Relaxed structures from a DFT study of C on O's site in Ta2O5 (C2/c)

They can include metastable forms and reference structures, such as a clean host or a free molecule. Learned potentials proposed many of the starting structures, and made any amorphous part.

A periodic cell (CO119Ta48, charge +5, atomic moments summing to 0.8 μB), relaxed in r2SCAN:
168
Lattice="-12.8228 0 -0.0563 -3.7247 7.3006 -10.7666 -3.7247 -7.3006 -10.7666" pbc="T T T"
O -17.827 -0.344 -20.885
O -7.81 0.47 -20.171
O -10.619 -0.317 -19.506
O -13.175 0.39 -18.993
O -15.973 -0.259 -18.716
O -12.093 -2.036 -18.151
O -18.502 0.298 -18.212
Ta -10.28 -1.206 -17.573
Ta -16.676 1.207 -17.621
Ta -6.772 -1.259 -17.531
O -8.493 -0.465 -17.513
O -14.905 1.972 -17.473
Ta -13.141 1.302 -17.378
O -17.631 -2.123 -16.919
O -11.216 0.406 -16.807
O -17.773 2.739 -16.827
O -7.349 -2.754 -16.369
O -13.714 -0.229 -16.282
O -9.826 2.573 -16.059
O -10.254 -2.121 -15.978
O -16.646 0.253 -16.047
O -7.556 2.178 -16.049
O -6.325 -0.507 -15.669
C -8.768 1.938 -15.746
O -12.753 -2.785 -15.494
O -12.665 2.144 -15.461
Ta -17.321 -1.372 -15.104
Ta -17.253 3.789 -14.983
Ta -10.912 -3.685 -14.91
O -8.936 0.937 -14.907
O -15.531 2.964 -14.851
O -9.128 -4.361 -14.815
Ta -7.357 -3.668 -14.756
O -15.562 -1.987 -14.837
Ta -13.795 -1.294 -14.751
Ta -11.151 1.14 -14.849
Ta -13.802 3.78 -14.692
Ta -6.742 0.836 -14.413
O -5.495 -2.797 -14.165
O -11.91 4.536 -14.171
O -11.919 -0.398 -14.139
O -5.625 2.362 -14.109
O -7.961 -2.08 -13.665
O -14.411 0.26 -13.679
O -14.453 5.225 -13.652
O -14.448 -4.61 -13.646
O -4.982 -0.08 -13.592
O -17.331 -5.144 -13.362
O -10.862 2.175 -13.379
O -17.274 4.663 -13.367
O -10.933 -2.75 -13.316
O -7.031 -4.501 -12.789
O -13.441 -2.095 -12.819
O -13.374 2.799 -12.838
O -7.027 5.128 -12.811
O -7.282 0.473 -12.625
Ta -11.583 -6.051 -12.222
Ta -5.172 -3.647 -12.197
O -16.232 -2.917 -12.171
Ta -11.595 -1.29 -12.17
O -9.841 -0.536 -12.18
Ta -5.149 1.368 -12.18
O -16.181 1.94 -12.23
Ta -11.577 3.712 -12.24
O -9.741 4.344 -12.195
Ta -5.164 6.123 -12.189
O -9.808 -5.348 -12.115
Ta -14.463 -3.663 -12.073
Ta -14.397 1.231 -12.112
Ta -8.035 -6.042 -12.038
Ta -8.093 -1.293 -11.989
Ta -14.446 6.165 -12.018
Ta -8.001 3.881 -11.668
O -12.62 -4.516 -11.475
O -6.194 -2.064 -11.481
O -12.589 0.324 -11.518
O -12.572 5.227 -11.493
O -6.202 2.835 -11.434
O -15.125 -0.266 -11.033
O -8.66 2.174 -10.987
O -15.068 4.568 -11.016
O -15.137 -5.124 -10.92
O -8.761 -2.76 -10.922
O -8.701 7.031 -10.914
O -5.092 0.312 -10.658
O -11.546 2.706 -10.695
O -11.594 -7.017 -10.645
O -5.192 -4.596 -10.619
O -11.556 -2.18 -10.58
O -5.227 5.118 -10.623
O -14.042 2.06 -10.173
O -7.705 -5.212 -10.07
O -14.093 -2.77 -10.124
O -7.673 -0.357 -10.107
O -7.733 4.579 -9.981
Ta -5.782 -1.142 -9.6
Ta -12.198 1.193 -9.608
Ta -5.845 -6.102 -9.514
Ta -12.324 -3.676 -9.516
O -4.049 -1.938 -9.455
Ta -15.115 -1.191 -9.451
O -10.427 0.487 -9.503
Ta -12.242 6.088 -9.536
Ta -15.148 -6.098 -9.353
O -10.533 -4.425 -9.417
Ta -8.668 1.207 -9.377
O -3.993 2.866 -9.432
Ta -15.02 3.615 -9.437
Ta -5.7 3.615 -9.434
O -10.475 5.383 -9.426
Ta -8.801 -3.733 -9.336
Ta -8.768 6.235 -9.257
O -13.307 -5.22 -8.765
O -6.801 -2.77 -8.813
O -13.248 -0.346 -8.84
O -6.822 2.111 -8.803
O -13.255 4.511 -8.827
O -9.335 2.713 -8.274
O -2.985 5.106 -8.34
O -9.308 -2.193 -8.229
O -2.935 0.276 -8.243
O -2.978 -4.64 -8.119
O -5.836 -0.261 -7.978
O -12.205 2.127 -8.006
O -5.825 -5.139 -7.928
O -12.283 -2.705 -7.949
O -5.805 4.607 -7.893
O -14.765 -2.059 -7.485
O -14.732 2.774 -7.471
O -8.314 -4.509 -7.37
O -8.33 0.349 -7.446
Ta -6.48 -3.483 -7.086
Ta -12.861 -1.1 -6.932
Ta -12.879 3.59 -6.897
O -11.092 -0.459 -6.805
Ta -6.493 1.238 -6.842
O -4.726 1.956 -6.774
O -11.13 4.367 -6.773
Ta -2.861 -3.502 -6.664
O -4.713 -2.941 -6.724
Ta -9.33 -1.188 -6.667
Ta -2.951 1.246 -6.669
Ta -9.363 3.647 -6.684
O -7.482 -2.14 -6.069
O -13.934 0.359 -6.141
O -7.511 2.79 -6.1
O -10.02 -2.694 -5.569
O -10.027 2.159 -5.571
O -3.633 -0.246 -5.542
O -12.91 -2.095 -5.341
O -6.494 0.266 -5.272
O -12.909 2.692 -5.291
O -2.615 -2.739 -4.739
O -9.004 -0.351 -4.749
O -2.608 2.094 -4.709
Ta -13.596 1.2 -4.171
O -5.393 -1.97 -4.06
Ta -7.147 -1.204 -4.134
O -11.82 0.489 -4.085
Ta -3.642 -1.194 -3.966
Ta -10.043 1.193 -3.997
O -1.801 -0.348 -3.354
O -8.206 2.08 -3.41
O -4.31 0.265 -2.828
O -7.173 -0.256 -2.561
O -9.695 0.356 -2.038
O -12.502 -0.467 -1.338
O -2.478 0.343 -0.676

A periodic cell (CO49Ta20, charge +2), relaxed in r2SCAN:
70
Lattice="6.4114 -7.3006 0.0282 -7.7548 -2.4335 5.341 -5.068 -7.3006 -5.3974" pbc="T T T"
Ta -0.764 -13.404 -4.077
Ta -3.638 -10.932 -3.994
O -5.394 -6.785 -4.018
Ta -3.643 -6.011 -4.049
O -1.789 -14.966 -3.389
O -1.791 -10.096 -3.4
O 2.077 -11.787 -2.941
O -4.228 -9.366 -2.849
O -0.795 -12.446 -2.507
O -7.173 -9.989 -2.525
O -0.979 -7.622 -2.511
O -3.32 -11.788 -2.034
O 3.174 -9.39 -2.03
O -3.631 -6.578 -1.51
Ta -1.514 -10.923 -1.441
Ta 2.032 -10.836 -1.36
Ta -7.888 -8.48 -1.432
Ta -1.292 -6.109 -1.446
O 0.391 -5.34 -1.352
Ta -4.296 -13.337 -1.322
O -6.071 -12.629 -1.344
O 0.263 -10.232 -1.289
O -6.12 -7.785 -1.343
Ta -4.381 -8.564 -1.191
Ta 2.193 -6.107 -1.226
O -2.5 -14.247 -0.686
O -8.874 -11.811 -0.702
O -2.487 -9.355 -0.7
O 3.977 -6.956 -0.664
C -3.934 -5.548 -0.574
O -2.667 -4.732 -0.585
O -5.033 -14.876 -0.246
O -5.039 -10.062 -0.2
O 1.449 -7.595 -0.161
O 1.438 -2.699 -0.182
O -7.871 -14.33 0.13
O -1.523 -11.858 0.149
O -1.51 -2.227 0.081
O -7.883 -9.431 0.157
O -1.435 -7.037 0.15
O -10.402 -10.038 0.647
O -4.027 -2.872 0.631
O -3.967 -12.534 0.673
O 2.451 -5.197 0.698
O -3.995 -7.803 0.777
O -6.662 -6.658 1.141
Ta -8.563 -10.99 1.168
Ta -8.508 -6.086 1.213
Ta -2.101 -8.543 1.259
O -0.353 -4.326 1.334
Ta -2.131 -3.618 1.311
O -6.783 -11.635 1.392
Ta -4.972 -10.992 1.416
O -0.327 -9.258 1.352
Ta 1.436 -8.553 1.428
Ta -4.847 -6.144 1.447
O -3.122 -10.117 1.987
O -9.564 -7.657 2.025
O -3.1 -5.193 2.039
O -5.592 -4.567 2.439
O -5.622 -9.466 2.527
O 0.773 -7.028 2.528
O -2.094 -7.57 2.835
O -8.485 -5.171 2.804
O -4.598 -6.953 3.303
O -4.621 -2.088 3.343
Ta -2.752 -10.934 3.904
O -0.997 -10.223 4.012
Ta -2.742 -6.086 3.953
Ta -5.639 -3.646 4.041

A periodic cell (CO119Ta48, charge +4), relaxed in r2SCAN:
168
Lattice="-12.8228 0 -0.0563 -3.7247 7.3006 -10.7666 -3.7247 -7.3006 -10.7666" pbc="T T T"
O -17.821 -0.354 -20.901
O -7.8 0.471 -20.189
O -10.584 -0.348 -19.542
O -13.089 0.257 -18.994
O -15.942 -0.331 -18.744
O -12.07 -2.094 -18.175
O -18.482 0.32 -18.217
Ta -16.592 1.106 -17.68
Ta -10.222 -1.233 -17.603
O -8.466 -0.473 -17.507
O -14.862 1.916 -17.512
Ta -6.707 -1.232 -17.434
Ta -13.138 1.097 -17.365
O -17.682 -2.081 -16.879
O -17.722 2.695 -16.87
O -11.226 0.361 -16.841
O -7.358 -2.694 -16.288
O -13.771 -0.332 -16.286
O -16.638 0.251 -16.053
C -8.6 2.694 -16.145
O -10.253 -2.165 -16.015
O -9.882 2.596 -16.024
O -12.766 -2.808 -15.479
O -6.378 -0.228 -15.515
O -12.611 2.109 -15.528
Ta -17.36 -1.233 -14.955
Ta -10.906 -3.687 -14.909
Ta -10.983 1.056 -14.858
O -15.499 2.928 -14.873
Ta -17.265 3.655 -14.908
O -9.132 -4.387 -14.818
O -15.599 -1.978 -14.825
O -9.131 0.44 -14.797
Ta -13.73 3.664 -14.765
Ta -7.356 -3.693 -14.731
Ta -13.829 -1.347 -14.69
Ta -7.408 1.131 -14.544
O -5.533 2.113 -14.17
O -11.885 4.517 -14.188
O -5.535 -2.769 -14.146
O -11.932 -0.41 -14.143
O -14.409 0.257 -13.67
O -14.409 5.138 -13.674
O -14.448 -4.632 -13.644
O -8.023 -2.168 -13.613
O -8.028 2.735 -13.609
O -17.326 -5.139 -13.37
O -17.382 -0.241 -13.39
O -10.882 2.15 -13.384
O -17.269 4.601 -13.356
O -10.928 -2.735 -13.323
O -13.379 2.775 -12.853
O -7.018 -4.528 -12.782
O -13.443 -2.113 -12.8
O -7.068 0.371 -12.804
O -6.972 5.215 -12.788
Ta -5.085 1.321 -12.251
Ta -11.542 3.669 -12.259
Ta -11.589 -6.069 -12.221
Ta -5.179 -3.647 -12.201
O -16.231 -2.935 -12.156
Ta -11.574 -1.258 -12.183
O -16.164 1.988 -12.211
Ta -5.161 6.116 -12.187
Ta -8.044 -6.075 -12.06
O -9.808 -5.36 -12.127
Ta -14.475 -3.69 -12.068
O -9.816 -0.509 -12.136
Ta -14.373 1.242 -12.111
O -9.783 4.396 -12.14
Ta -14.442 6.096 -12.082
Ta -8.058 -1.256 -12.021
Ta -8.011 3.703 -12.017
O -12.623 -4.533 -11.479
O -6.199 -2.079 -11.462
O -12.598 0.321 -11.503
O -6.161 2.789 -11.48
O -12.578 5.197 -11.499
O -8.77 -2.745 -10.974
O -15.138 -0.257 -11.037
O -15.087 4.587 -10.979
O -15.131 -5.137 -10.912
O -8.671 2.168 -10.945
O -8.681 7.025 -10.93
O -11.587 -7.045 -10.654
O -5.12 0.326 -10.665
O -11.559 2.69 -10.693
O -5.194 -4.596 -10.617
O -11.564 -2.187 -10.608
O -5.161 5.14 -10.629
O -14.075 2.076 -10.156
O -7.713 -5.207 -10.082
O -14.104 -2.771 -10.121
O -7.669 -0.361 -10.119
O -7.664 4.518 -10.098
Ta -5.778 -1.122 -9.601
Ta -12.225 1.218 -9.559
Ta -12.221 6.01 -9.599
Ta -5.838 -6.127 -9.542
O -10.558 -4.447 -9.476
Ta -12.341 -3.67 -9.534
Ta -15.109 -1.163 -9.457
O -10.458 0.487 -9.463
Ta -5.81 3.619 -9.516
O -10.456 5.337 -9.459
Ta -15.117 -6.16 -9.371
Ta -8.846 -3.734 -9.439
O -4.048 -1.93 -9.389
Ta -8.689 1.207 -9.373
O -4.046 2.909 -9.445
Ta -15.092 3.619 -9.406
Ta -8.678 6.061 -9.359
O -13.297 -5.23 -8.77
O -6.78 -2.787 -8.796
O -13.25 -0.353 -8.815
O -6.837 2.079 -8.788
O -13.265 4.511 -8.817
O -2.931 0.291 -8.251
O -9.354 2.689 -8.251
O -9.287 -2.227 -8.245
O -2.966 5.124 -8.24
O -2.972 -4.626 -8.127
O -12.276 -2.705 -7.963
O -5.826 -0.282 -7.964
O -12.245 2.164 -7.982
O -5.823 -5.161 -7.94
O -5.819 4.585 -7.94
O -14.754 -2.031 -7.495
O -14.756 2.776 -7.452
O -8.371 -4.544 -7.414
O -8.318 0.319 -7.43
Ta -6.75 -3.645 -7.133
Ta -12.84 -1.132 -6.882
Ta -12.921 3.668 -6.863
O -11.074 -0.475 -6.782
Ta -6.495 1.238 -6.838
O -11.142 4.364 -6.762
Ta -2.631 -3.561 -6.681
Ta -9.318 -1.201 -6.681
Ta -2.941 1.234 -6.654
O -4.715 1.925 -6.743
Ta -9.367 3.653 -6.679
O -4.647 -3.598 -6.224
O -7.43 -2.166 -6.078
O -13.907 0.345 -6.139
O -7.517 2.767 -6.092
O -9.984 -2.719 -5.595
O -3.586 -0.327 -5.574
O -10.024 2.143 -5.566
O -12.954 -2.196 -5.355
O -6.488 0.249 -5.277
O -12.926 2.702 -5.293
O -8.987 -0.379 -4.759
O -2.61 -2.853 -4.713
O -2.613 2.07 -4.712
Ta -13.572 1.202 -4.177
O -5.361 -1.955 -4.052
Ta -7.129 -1.221 -4.13
O -11.806 0.474 -4.102
Ta -3.595 -1.222 -3.96
Ta -10.023 1.173 -4.003
O -1.768 -0.362 -3.392
O -8.202 2.068 -3.407
O -4.292 0.268 -2.872
O -7.157 -0.269 -2.564
O -9.679 0.327 -2.05
O -12.477 -0.485 -1.407
O -2.459 0.355 -0.69

A periodic cell (CO49Ta20, charge +4), relaxed in r2SCAN:
70
Lattice="6.4114 -7.3006 0.0282 -7.7548 -2.4335 5.341 -5.068 -7.3006 -5.3974" pbc="T T T"
Ta -0.78 -13.427 -4.116
O -5.425 -6.88 -4.103
Ta -3.655 -10.984 -3.988
Ta -3.698 -6.145 -3.966
O -1.809 -14.971 -3.399
O -1.709 -10.071 -3.383
O -4.252 -9.482 -2.878
O 2.096 -11.973 -2.739
O -7.149 -9.981 -2.596
O -0.751 -12.469 -2.545
O -0.755 -7.584 -2.517
O 3.146 -9.358 -2.073
O -3.211 -11.829 -2.022
O -3.257 -6.98 -2.04
Ta -1.407 -10.825 -1.645
Ta -7.823 -8.472 -1.499
O -6.056 -7.75 -1.429
Ta -1.449 -6.135 -1.399
O 0.307 -5.355 -1.354
Ta -4.232 -13.395 -1.337
O -5.987 -12.612 -1.311
Ta 2.239 -10.794 -1.325
O 0.379 -10.321 -1.283
Ta -4.303 -8.492 -1.318
Ta 2.04 -6.13 -1.169
O -2.429 -14.223 -0.691
O -8.814 -11.816 -0.713
O -2.415 -9.452 -0.653
O 3.96 -6.944 -0.691
O -2.636 -4.628 -0.633
O -4.984 -9.959 -0.214
O 1.441 -7.656 -0.157
O 1.476 -2.716 -0.153
O -4.913 -14.812 -0.104
O -1.477 -2.178 0.046
O -1.006 -12.109 0.088
O -7.798 -9.386 0.127
O -7.802 -14.34 0.171
O -1.403 -7.05 0.185
C -6.394 -5.513 0.38
O -3.868 -12.415 0.646
O -10.335 -10.069 0.638
O -3.952 -7.561 0.597
O 2.465 -5.232 0.676
O -4.014 -2.898 0.655
O -6.741 -6.579 1.099
Ta -8.47 -10.864 1.175
Ta -2.057 -3.584 1.207
O -6.729 -11.664 1.315
Ta -2.066 -8.538 1.266
Ta -8.811 -6.132 1.284
O -0.332 -4.401 1.292
Ta -5.016 -10.834 1.384
O -0.34 -9.295 1.388
Ta 1.435 -8.604 1.463
Ta -4.657 -6.111 1.674
O -3.128 -10.06 1.999
O -9.566 -7.664 2.031
O -3.034 -5.207 2.031
O -5.652 -9.397 2.494
O 0.749 -7.057 2.511
O -5.577 -4.564 2.504
O -2.154 -7.543 2.837
O -8.498 -5.099 2.752
O -4.675 -6.951 3.358
O -4.588 -2.087 3.351
Ta -2.698 -10.817 3.892
O -0.949 -10.183 4.046
Ta -2.634 -6.047 4.052
Ta -5.588 -3.645 4.115

A periodic cell (CO119Ta48, charge +4), relaxed in r2SCAN:
168
Lattice="-12.8228 0 -0.0563 -3.7247 7.3006 -10.7666 -3.7247 -7.3006 -10.7666" pbc="T T T"
O -17.833 -0.331 -20.885
O -7.81 0.466 -20.191
O -10.615 -0.352 -19.542
O -13.136 0.262 -19.03
O -15.99 -0.279 -18.713
O -12.091 -2.085 -18.179
O -18.509 0.325 -18.204
Ta -10.268 -1.215 -17.595
Ta -16.669 1.182 -17.625
O -8.497 -0.475 -17.514
Ta -13.141 1.201 -17.471
O -14.908 1.936 -17.52
Ta -6.732 -1.222 -17.435
O -17.692 -2.067 -16.859
O -11.276 0.365 -16.841
O -17.845 2.71 -16.827
O -7.371 -2.682 -16.28
O -13.756 -0.254 -16.279
O -9.829 2.474 -16.079
O -10.267 -2.139 -16
O -16.668 0.271 -16.026
C -8.801 1.774 -15.748
O -12.774 -2.786 -15.485
O -6.387 -0.245 -15.518
O -12.714 2.151 -15.51
O -9.15 0.709 -15.035
Ta -17.262 3.754 -15.002
Ta -10.918 -3.68 -14.912
Ta -17.352 -1.243 -14.939
Ta -11.228 1.139 -14.868
O -15.537 2.954 -14.878
O -9.144 -4.374 -14.818
O -15.603 -1.972 -14.829
Ta -7.367 -3.68 -14.724
Ta -13.834 -1.304 -14.745
Ta -13.803 3.762 -14.712
Ta -7.065 1.21 -14.445
O -11.917 4.538 -14.175
O -5.544 -2.755 -14.135
O -11.951 -0.411 -14.13
O -5.435 2.117 -14.114
O -14.412 0.273 -13.666
O -14.45 -4.61 -13.633
O -8.038 -2.165 -13.597
O -7.994 2.74 -13.635
O -14.46 5.195 -13.64
O -17.334 -5.13 -13.369
O -17.394 -0.211 -13.375
O -10.9 2.17 -13.4
O -17.309 4.626 -13.397
O -10.932 -2.733 -13.317
O -7.026 -4.52 -12.776
O -13.445 -2.091 -12.802
O -7.082 0.352 -12.776
O -13.382 2.802 -12.847
O -6.995 5.216 -12.789
Ta -11.596 -6.055 -12.212
Ta -5.18 -3.645 -12.187
O -16.235 -2.924 -12.155
Ta -11.583 -1.278 -12.175
O -9.822 -0.515 -12.16
Ta -11.562 3.726 -12.243
Ta -5.186 6.116 -12.196
O -9.817 -5.348 -12.117
Ta -14.469 -3.655 -12.061
Ta -14.331 1.237 -12.1
Ta -4.997 1.306 -12.127
O -16.113 2.023 -12.141
O -9.779 4.386 -12.148
Ta -8.053 -6.062 -12.047
Ta -8.086 -1.301 -11.975
Ta -8.012 3.687 -12.024
Ta -14.467 6.156 -12.02
O -12.619 -4.515 -11.461
O -12.582 0.336 -11.5
O -6.141 2.769 -11.48
O -12.586 5.221 -11.484
O -6.193 -2.073 -11.447
O -15.132 -0.248 -11.036
O -8.666 2.157 -10.954
O -15.095 4.608 -10.966
O -15.135 -5.113 -10.903
O -8.74 -2.756 -10.901
O -8.7 7.021 -10.937
O -11.553 2.709 -10.698
O -11.6 -7.022 -10.638
O -5.197 -4.602 -10.614
O -11.558 -2.182 -10.592
O -5.082 0.312 -10.587
O -5.175 5.139 -10.635
O -7.707 -5.225 -10.082
O -14.094 -2.753 -10.116
O -7.659 -0.354 -10.107
O -14.06 2.09 -10.142
O -7.673 4.509 -10.111
Ta -5.8 -1.17 -9.555
Ta -12.208 1.254 -9.557
Ta -5.855 -6.131 -9.529
Ta -12.319 -3.677 -9.513
Ta -15.116 -1.165 -9.463
O -10.452 0.496 -9.464
Ta -5.814 3.639 -9.502
Ta -12.242 6.064 -9.543
O -10.529 -4.424 -9.416
O -4.046 -1.932 -9.416
Ta -8.682 1.212 -9.368
O -4.052 2.918 -9.44
Ta -15.094 3.627 -9.401
O -10.482 5.348 -9.45
Ta -8.697 6.048 -9.374
Ta -15.152 -6.11 -9.347
Ta -8.786 -3.755 -9.326
O -13.314 -5.202 -8.754
O -6.793 -2.797 -8.768
O -13.245 -0.329 -8.822
O -6.84 2.087 -8.783
O -13.279 4.533 -8.803
O -9.359 2.7 -8.254
O -9.305 -2.197 -8.231
O -2.932 0.298 -8.249
O -2.981 5.124 -8.233
O -3.002 -4.637 -8.111
O -12.277 -2.687 -7.954
O -12.237 2.186 -7.976
O -5.837 -5.168 -7.943
O -5.837 -0.283 -7.945
O -5.841 4.596 -7.929
O -14.763 -2.025 -7.501
O -8.327 -4.546 -7.393
O -8.323 0.334 -7.423
O -14.758 2.788 -7.447
Ta -6.482 -3.553 -7.038
Ta -12.835 -1.079 -6.937
Ta -12.935 3.686 -6.85
O -11.079 -0.448 -6.784
Ta -6.501 1.253 -6.836
O -11.153 4.384 -6.755
Ta -2.834 -3.462 -6.7
O -4.713 -3.013 -6.671
Ta -9.311 -1.201 -6.67
Ta -2.95 1.241 -6.656
O -4.724 1.941 -6.745
Ta -9.386 3.659 -6.678
O -7.484 -2.173 -6.064
O -13.915 0.367 -6.147
O -7.526 2.783 -6.087
O -10.042 -2.683 -5.571
O -3.595 -0.299 -5.557
O -10.037 2.16 -5.56
O -12.955 -2.127 -5.363
O -6.501 0.264 -5.272
O -12.935 2.715 -5.287
O -2.676 -2.865 -4.717
O -9.004 -0.354 -4.739
O -2.622 2.088 -4.708
Ta -13.593 1.208 -4.173
Ta -7.156 -1.197 -4.129
O -11.821 0.491 -4.094
O -5.399 -1.95 -4.049
Ta -3.642 -1.211 -3.955
Ta -10.043 1.194 -3.99
O -1.793 -0.352 -3.397
O -8.209 2.084 -3.4
O -4.316 0.276 -2.861
O -7.175 -0.26 -2.552
O -9.697 0.352 -2.033
O -12.503 -0.465 -1.393
O -2.475 0.35 -0.698

A periodic cell (CO49Ta20, charge +4), relaxed in r2SCAN:
70
Lattice="6.4114 -7.3006 0.0282 -7.7548 -2.4335 5.341 -5.068 -7.3006 -5.3974" pbc="T T T"
Ta -0.757 -13.403 -4.169
Ta -3.68 -11.038 -4.059
O -5.404 -6.84 -4.132
Ta -3.688 -6.073 -3.949
O -1.759 -14.972 -3.415
O -1.67 -10.088 -3.391
O -4.237 -9.489 -2.999
O 2.082 -11.962 -2.75
O -7.167 -10.018 -2.613
O -0.734 -7.569 -2.593
O -0.741 -12.506 -2.528
O -3.22 -11.807 -2.071
O 3.156 -9.347 -2.094
O -3.236 -7.004 -2.1
Ta -1.378 -10.878 -1.665
Ta -7.771 -8.461 -1.519
O -6.027 -12.648 -1.393
O 0.398 -10.304 -1.354
Ta -4.241 -8.56 -1.416
O -6 -7.797 -1.441
Ta -1.423 -6.119 -1.444
Ta -4.235 -13.344 -1.297
Ta 2.261 -10.764 -1.326
O 0.336 -5.393 -1.343
Ta 2.085 -6.173 -1.234
O -8.844 -11.805 -0.762
O -2.342 -14.18 -0.71
O -2.405 -9.46 -0.707
O 3.97 -6.967 -0.701
O -2.621 -4.63 -0.692
O -4.944 -10.027 -0.3
O 1.447 -7.662 -0.196
O 1.485 -2.762 -0.243
O -4.884 -14.794 -0.122
O -7.832 -14.319 0.096
O -7.819 -9.425 0.075
O -1.42 -7.071 0.12
O -1.521 -2.229 0.064
O -0.866 -11.755 0.431
O -3.943 -7.668 0.526
O -3.745 -12.42 0.602
O -10.372 -10.078 0.562
O -4.019 -2.862 0.614
O 2.472 -5.256 0.662
C -6.146 -4.681 0.993
Ta -8.387 -10.926 1.156
Ta -2.031 -8.575 1.213
Ta -2.146 -3.687 1.231
O -6.654 -11.664 1.29
Ta -4.886 -10.884 1.308
O -6.718 -6.882 1.328
Ta -8.557 -6.209 1.257
O -0.366 -4.424 1.261
O -0.292 -9.234 1.39
Ta 1.478 -8.525 1.463
Ta -4.878 -6.413 1.547
O -3.08 -10.086 1.971
O -9.53 -7.651 1.979
O -3.28 -5.206 1.953
O -5.953 -4.374 2.241
O -5.565 -9.403 2.431
O 0.814 -7.025 2.537
O -2.199 -7.53 2.747
O -8.52 -5.154 2.779
O -4.588 -2.123 3.311
O -4.712 -6.9 3.39
Ta -2.696 -10.915 3.911
Ta -2.711 -6.052 3.933
O -0.962 -10.196 4.073
Ta -5.594 -3.566 4.215
